Relaxed structures from a DFT study of these cases:
- an antiparallel bilayer of HfS2 in AbC AcB stacking; at +2% biaxial strain, sites lettered from the bottom, anions in capitals
- an antiparallel bilayer of HfS2 midway between AbC AcB and AbC BaC stacking; at +2% biaxial strain, sites lettered from the bottom, anions in capitals
- an antiparallel bilayer of HfS2 in AbC CbA stacking; at +2% biaxial strain, sites lettered from the bottom, anions in capitals
- an antiparallel bilayer of HfS2 sliding from AbC AcB to AbC BaC stacking; at +2% biaxial strain, sites lettered from the bottom, anions in capitals
- an antiparallel bilayer of HfS2 with its upper layer shifted 1/6 of the cell's long diagonal from AbC CbA stacking; at +2% biaxial strain, sites lettered from the bottom, anions in capitals
- an antiparallel bilayer of HfS2 with its upper layer shifted 5/12 of the cell's long diagonal from AbC CbA stacking; at +2% biaxial strain, sites lettered from the bottom, anions in capitals

They can include metastable forms, forms that only their symmetry keeps from distorting, and reference structures, such as a clean host or a free molecule. Many lattices were held, and may come from another functional.

A free-standing sheet (1 Hf and 2 S atoms), relaxed in r2SCAN+rVV10:
3
Lattice="3.2039 -1.8498 0 3.2039 1.8498 0 0 0 17" pbc="T T F"
S 0 0 7.095
Hf 2.136 0 8.5
S 4.272 0 9.905

A free-standing sheet (2 Hf and 4 S atoms), relaxed in r2SCAN+rVV10:
6
Lattice="3.2039 -1.8498 0 3.2039 1.8498 0 0 0 23" pbc="T T F"
S 0 0 6.883
Hf 2.136 0 8.288
S 4.272 0 9.692
S 4.272 0 13.308
Hf 2.136 0 14.712
S 0 0 16.117

A free-standing sheet (2 Hf and 4 S atoms), relaxed in r2SCAN+rVV10 with the layers' lateral shift held:
6
Lattice="3.2039 -1.8498 0 3.2039 1.8498 0 0 0 23" pbc="T T F"
S 0.001 0 6.999
Hf 2.139 0 8.404
S 4.268 0 9.808
S 5.344 0 13.192
Hf 3.201 0 14.596
S 1.067 0 16.001

A free-standing sheet (2 Hf and 4 S atoms), relaxed in r2SCAN+rVV10:
6
Lattice="3.2039 -1.8498 0 3.2039 1.8498 0 0 0 23" pbc="T T F"
S 0 0 7.142
Hf 2.136 0 8.547
S 4.272 0 9.952
S 0 0 13.048
Hf 4.272 0 14.453
S 2.136 0 15.858

A free-standing sheet (2 Hf and 4 S atoms), relaxed in r2SCAN+rVV10 with the layers' lateral shift held:
6
Lattice="3.2039 -1.8498 0 3.2039 1.8498 0 0 0 23" pbc="T T F"
S 6.407 0 7.118
Hf 2.135 0 8.524
S 4.273 0 9.928
S 0.533 0 13.072
Hf 4.807 0 14.476
S 2.67 0 15.882

A free-standing sheet (2 Hf and 4 S atoms), relaxed in r2SCAN+rVV10 with the layers' lateral shift held:
6
Lattice="3.2039 -1.8498 0 3.2039 1.8498 0 0 0 23" pbc="T T F"
S 0 0 7.099
Hf 2.136 0 8.504
S 4.272 0 9.909
S 1.068 0 13.091
Hf 5.34 0 14.496
S 3.204 0 15.901

A free-standing sheet (1 Hf and 2 S atoms), relaxed in r2SCAN+rVV10:
3
Lattice="3.1815 -1.8498 0 3.1815 1.8498 0 0 0 17" pbc="T T F"
S 6.36 0 7.089
Hf 2.121 0 8.5
S 4.245 0 9.911

A free-standing sheet (1 Hf and 2 S atoms), relaxed in r2SCAN+rVV10:
3
Lattice="3.2264 -1.8498 0 3.2264 1.8498 0 0 0 17" pbc="T T F"
S 0.002 0 7.101
Hf 2.151 0 8.5
S 4.299 0 9.899

A free-standing sheet (1 Hf and 2 S atoms), relaxed in rev-vdW-DF2:
3
Lattice="3.1951 -1.8447 0 3.1951 1.8447 0 0 0 17" pbc="T T F"
S 0 0 7.079
Hf 2.13 0 8.5
S 4.26 0 9.921

A free-standing sheet (2 Hf and 4 S atoms), relaxed in rev-vdW-DF2:
6
Lattice="3.1951 -1.8447 0 3.1951 1.8447 0 0 0 23" pbc="T T F"
S 0 0 6.902
Hf 2.13 0 8.322
S 4.26 0 9.743
S 4.26 0 13.257
Hf 2.13 0 14.678
S 0 0 16.098

A free-standing sheet (2 Hf and 4 S atoms), relaxed in rev-vdW-DF2 with the layers' lateral shift held:
6
Lattice="3.1951 -1.8447 0 3.1951 1.8447 0 0 0 23" pbc="T T F"
S 0 0 7.006
Hf 2.133 0 8.426
S 4.257 0 9.847
S 5.329 0 13.153
Hf 3.192 0 14.574
S 1.065 0 15.994

A free-standing sheet (2 Hf and 4 S atoms), relaxed in rev-vdW-DF2:
6
Lattice="3.1951 -1.8447 0 3.1951 1.8447 0 0 0 23" pbc="T T F"
S 0 0 7.143
Hf 2.13 0 8.563
S 4.26 0 9.985
S 0 0 13.015
Hf 4.26 0 14.437
S 2.13 0 15.857

A free-standing sheet (2 Hf and 4 S atoms), relaxed in rev-vdW-DF2 with the layers' lateral shift held:
6
Lattice="3.1951 -1.8447 0 3.1951 1.8447 0 0 0 23" pbc="T T F"
S -0.001 0 7.12
Hf 2.13 0 8.54
S 4.261 0 9.962
S 0.531 0 13.038
Hf 4.794 0 14.46
S 2.663 0 15.88

A free-standing sheet (2 Hf and 4 S atoms), relaxed in rev-vdW-DF2 with the layers' lateral shift held:
6
Lattice="3.1951 -1.8447 0 3.1951 1.8447 0 0 0 23" pbc="T T F"
S 0 0 7.102
Hf 2.131 0 8.523
S 4.26 0 9.944
S 1.065 0 13.056
Hf 5.326 0 14.477
S 3.195 0 15.898

A free-standing sheet (1 Hf and 2 S atoms), relaxed in rev-vdW-DF2:
3
Lattice="3.1728 -1.8447 0 3.1728 1.8447 0 0 0 17" pbc="T T F"
S 6.343 0 7.073
Hf 2.115 0 8.5
S 4.233 0 9.927

A free-standing sheet (1 Hf and 2 S atoms), relaxed in rev-vdW-DF2:
3
Lattice="3.2175 -1.8447 0 3.2175 1.8447 0 0 0 17" pbc="T T F"
S 0.003 0 7.086
Hf 2.145 0 8.5
S 4.287 0 9.914

A free-standing sheet (1 Hf and 2 S atoms), relaxed in optB86b-vdW:
3
Lattice="3.1911 -1.8424 0 3.1911 1.8424 0 0 0 17" pbc="T T F"
S 0 0 7.077
Hf 2.127 0 8.5
S 4.255 0 9.923

A free-standing sheet (2 Hf and 4 S atoms), relaxed in optB86b-vdW:
6
Lattice="3.1911 -1.8424 0 3.1911 1.8424 0 0 0 23" pbc="T T F"
S 0 0 6.897
Hf 2.127 0 8.32
S 4.255 0 9.742
S 4.255 0 13.258
Hf 2.127 0 14.68
S 0 0 16.103

A free-standing sheet (2 Hf and 4 S atoms), relaxed in optB86b-vdW with the layers' lateral shift held:
6
Lattice="3.1911 -1.8424 0 3.1911 1.8424 0 0 0 23" pbc="T T F"
S 0.001 0 6.998
Hf 2.13 0 8.421
S 4.252 0 9.844
S 5.322 0 13.157
Hf 3.188 0 14.579
S 1.063 0 16.002

A free-standing sheet (2 Hf and 4 S atoms), relaxed in optB86b-vdW:
6
Lattice="3.1911 -1.8424 0 3.1911 1.8424 0 0 0 23" pbc="T T F"
S 0 0 7.138
Hf 2.127 0 8.56
S 4.255 0 9.984
S 0 0 13.016
Hf 4.255 0 14.44
S 2.127 0 15.862

A free-standing sheet (2 Hf and 4 S atoms), relaxed in optB86b-vdW with the layers' lateral shift held:
6
Lattice="3.1911 -1.8424 0 3.1911 1.8424 0 0 0 23" pbc="T T F"
S -0.001 0 7.113
Hf 2.127 0 8.536
S 4.256 0 9.959
S 0.53 0 13.041
Hf 4.788 0 14.464
S 2.659 0 15.887

A free-standing sheet (2 Hf and 4 S atoms), relaxed in optB86b-vdW with the layers' lateral shift held:
6
Lattice="3.1911 -1.8424 0 3.1911 1.8424 0 0 0 23" pbc="T T F"
S 0 0 7.096
Hf 2.128 0 8.518
S 4.254 0 9.941
S 1.063 0 13.059
Hf 5.319 0 14.482
S 3.191 0 15.904

A free-standing sheet (1 Hf and 2 S atoms), relaxed in optB86b-vdW:
3
Lattice="3.1687 -1.8424 0 3.1687 1.8424 0 0 0 17" pbc="T T F"
S 6.335 0 7.071
Hf 2.112 0 8.5
S 4.228 0 9.929

A free-standing sheet (1 Hf and 2 S atoms), relaxed in optB86b-vdW:
3
Lattice="3.2134 -1.8424 0 3.2134 1.8424 0 0 0 17" pbc="T T F"
S 0.003 0 7.084
Hf 2.142 0 8.5
S 4.282 0 9.916

A free-standing sheet (1 Hf and 2 S atoms), relaxed in LDA:
3
Lattice="3.1485 -1.8178 0 3.1485 1.8178 0 0 0 17" pbc="T T F"
S 0 0 7.091
Hf 2.099 0 8.5
S 4.198 0 9.909

A free-standing sheet (2 Hf and 4 S atoms), relaxed in LDA:
6
Lattice="3.1485 -1.8178 0 3.1485 1.8178 0 0 0 23" pbc="T T F"
S 0 0 6.988
Hf 2.099 0 8.397
S 4.198 0 9.806
S 4.198 0 13.194
Hf 2.099 0 14.603
S 0 0 16.012

A free-standing sheet (2 Hf and 4 S atoms), relaxed in LDA with the layers' lateral shift held:
6
Lattice="3.1485 -1.8178 0 3.1485 1.8178 0 0 0 23" pbc="T T F"
S 0 0 7.089
Hf 2.101 0 8.497
S 4.196 0 9.907
S 5.25 0 13.093
Hf 3.146 0 14.503
S 1.05 0 15.911

A free-standing sheet (2 Hf and 4 S atoms), relaxed in LDA:
6
Lattice="3.1485 -1.8178 0 3.1485 1.8178 0 0 0 23" pbc="T T F"
S 0 0 7.229
Hf 2.099 0 8.637
S 4.198 0 10.05
S 0 0 12.951
Hf 4.198 0 14.363
S 2.099 0 15.77

A free-standing sheet (2 Hf and 4 S atoms), relaxed in LDA with the layers' lateral shift held:
6
Lattice="3.1485 -1.8178 0 3.1485 1.8178 0 0 0 23" pbc="T T F"
S -0.001 0 7.204
Hf 2.099 0 8.613
S 4.198 0 10.025
S 0.523 0 12.976
Hf 4.725 0 14.387
S 2.623 0 15.795

A free-standing sheet (2 Hf and 4 S atoms), relaxed in LDA with the layers' lateral shift held:
6
Lattice="3.1485 -1.8178 0 3.1485 1.8178 0 0 0 23" pbc="T T F"
S 0 0 7.185
Hf 2.1 0 8.594
S 4.198 0 10.005
S 1.049 0 12.995
Hf 5.249 0 14.406
S 3.148 0 15.815

A free-standing sheet (1 Hf and 2 S atoms), relaxed in LDA:
3
Lattice="3.1265 -1.8178 0 3.1265 1.8178 0 0 0 17" pbc="T T F"
S 6.25 0 7.085
Hf 2.084 0 8.5
S 4.172 0 9.915

A free-standing sheet (1 Hf and 2 S atoms), relaxed in LDA:
3
Lattice="3.1706 -1.8178 0 3.1706 1.8178 0 0 0 17" pbc="T T F"
S 0.003 0 7.098
Hf 2.114 0 8.5
S 4.224 0 9.902

A free-standing sheet (2 Hf and 4 S atoms), relaxed in r2SCAN+rVV10 with the layers' lateral shift held:
6
Lattice="3.2039 -1.8498 0 3.2039 1.8498 0 0 0 23" pbc="T T F"
S 3.204 1.848 7.059
Hf 2.136 -0.002 8.464
S 4.272 0.003 9.868
S 1.068 0.459 13.132
Hf 5.34 0.464 14.536
S 3.204 0.464 15.941
